Relaxed surfaces of Cd4OS3 (I-42m)

Miller indices refer to the conventional cell with roughly a = 5.7 Å, c = 11.3 Å. A slab's termination, or an adsorbate's site, needn't be the most stable one. Unless it was free, the lattice is the bulk crystal's, which may come from another functional.

A (102) slab (24 Cd, 6 O and 18 S atoms), relaxed in r2SCAN:
48
Lattice="5.6854 0 0 0 15.9919 0 0 0 24.7429" pbc="T T F"
S 2.948 6.057 7.102
S 2.852 14.053 7.133
S 2.822 1.853 7.163
Cd 1.747 4.001 7.672
Cd 1.813 8.123 7.728
O 2.723 10.002 7.701
Cd 1.917 11.918 7.844
Cd 1.459 15.931 7.94
Cd 4.311 1.787 9.21
Cd 4.251 14.194 9.235
Cd 4.208 10.01 9.27
S 5.607 3.969 9.371
Cd 4.01 5.954 9.408
S 5.624 7.93 9.388
S 5.632 12.075 9.415
O 5.586 15.968 9.426
Cd 1.133 0.012 11.301
S 2.751 1.972 11.256
O 2.778 5.945 11.292
S 2.752 14.002 11.335
Cd 1.454 4.157 11.403
Cd 1.536 7.789 11.395
S 2.783 9.997 11.409
Cd 1.208 11.973 11.637
Cd 4.051 5.951 13.106
S 5.626 7.927 13.334
Cd 4.379 10.135 13.348
Cd 4.297 13.767 13.34
Cd 3.976 1.92 13.441
S 5.594 3.922 13.408
O 5.62 11.979 13.45
S 5.593 15.952 13.487
O 2.743 1.956 15.317
S 2.789 5.849 15.328
Cd 1.167 11.971 15.335
S 2.782 9.994 15.355
S 2.764 13.955 15.372
Cd 1.468 0.146 15.533
Cd 1.408 3.73 15.508
Cd 1.365 7.914 15.473
Cd 4.302 1.993 16.803
Cd 4.759 6.006 16.899
O 5.566 7.922 17.041
Cd 4.656 9.801 17.015
Cd 4.59 13.923 17.071
S 5.665 0.079 17.58
S 0.009 3.872 17.61
S 0.105 11.867 17.641

A (110) slab (12 Cd, 3 O and 9 S atoms), relaxed in r2SCAN with the first 8 atoms held:
24
Lattice="6.9118 0 0 -2.2352 6.5404 0 0 0 24.6344" pbc="T T F"
Cd 3.387 2.52 11.21
S 3.456 0 11.414
S -1.118 3.27 11.414
Cd -1.187 5.791 11.618
O 0 0 13.424
Cd 0.002 2.219 13.424
S 2.338 3.27 13.424
Cd 2.578 5.821 13.424
S -1.075 3.211 7.193
S 1.29 6.519 7.193
Cd -0.883 5.574 7.777
Cd 3.671 2.317 7.969
Cd 0.199 2.603 9.289
Cd 2.278 5.51 9.289
O 2.328 3.277 9.396
S 6.829 0.059 9.506
Cd -1.216 5.811 15.275
S -1.103 3.276 15.46
S 1.22 6.525 15.46
Cd 3.444 2.48 15.614
Cd 0.471 2.275 17.14
Cd 2.676 5.359 17.14
O 2.283 3.31 17.237
S -2.081 6.43 17.616

A (103) slab (32 Cd, 8 O and 24 S atoms), relaxed in r2SCAN with the first 24 atoms held:
64
Lattice="10.6029 0 0 3.0486 10.9545 0 0 0 26.8975" pbc="T T F"
S 8.216 0.664 11.316
S 9.74 6.142 11.316
Cd 10.624 1.32 11.725
Cd 12.149 6.797 11.725
O 2.914 5.09 12.099
O 4.438 10.568 12.099
Cd 3.443 0.367 12.472
Cd 4.967 5.845 12.472
S 6.691 4.039 12.881
S 8.216 9.517 12.881
Cd 8.945 5.037 13.449
Cd 10.47 10.514 13.449
S 10.468 2.988 13.663
S 11.993 8.465 13.663
Cd 2.228 3.956 13.878
Cd 3.752 9.433 13.878
S 3.643 1.937 14.446
S 5.167 7.414 14.446
Cd 6.052 2.592 14.855
Cd 7.576 8.07 14.855
O 7.42 0.886 15.228
O 8.944 6.363 15.228
Cd 9.473 1.64 15.601
Cd 10.997 7.117 15.601
S 10.112 5.755 7.041
S 8.833 0.419 7.139
Cd 8.014 2.456 7.918
Cd 12.3 6.254 7.916
S 3.638 4.67 7.959
S 5.192 10.112 7.983
Cd 0.508 0.945 8.086
Cd 5.726 5.432 8.912
Cd 7.344 10.778 8.895
O 7.345 3.946 9.139
Cd 9.485 4.874 9.197
O 8.98 9.54 9.197
Cd 11.042 10.012 9.233
S 12.74 8.151 9.636
S 11.112 2.816 9.728
Cd 2.829 3.821 10.218
Cd 4.386 9.222 10.251
S 4.339 1.777 10.501
S 5.998 7.242 10.562
Cd 8.425 8.174 10.717
Cd 6.706 2.599 10.871
S 2.115 5.308 16.018
S 3.541 10.707 16.05
Cd 2.865 0.43 16.422
Cd 4.473 6.066 16.521
S 6.014 4.123 16.886
S 7.593 9.584 16.968
Cd 8.535 5.388 17.069
Cd 10.025 10.751 17.176
Cd 1.449 3.399 17.463
S 9.632 3.149 17.625
Cd 2.888 8.766 17.591
S 11.079 8.538 17.713
O 2.804 1.94 18.007
O 4.513 7.562 18.075
Cd 4.779 2.237 18.367
Cd 6.56 7.758 18.461
Cd 7.542 3.572 19.236
S 6.724 1.246 19.378
S 8.037 6.034 19.459
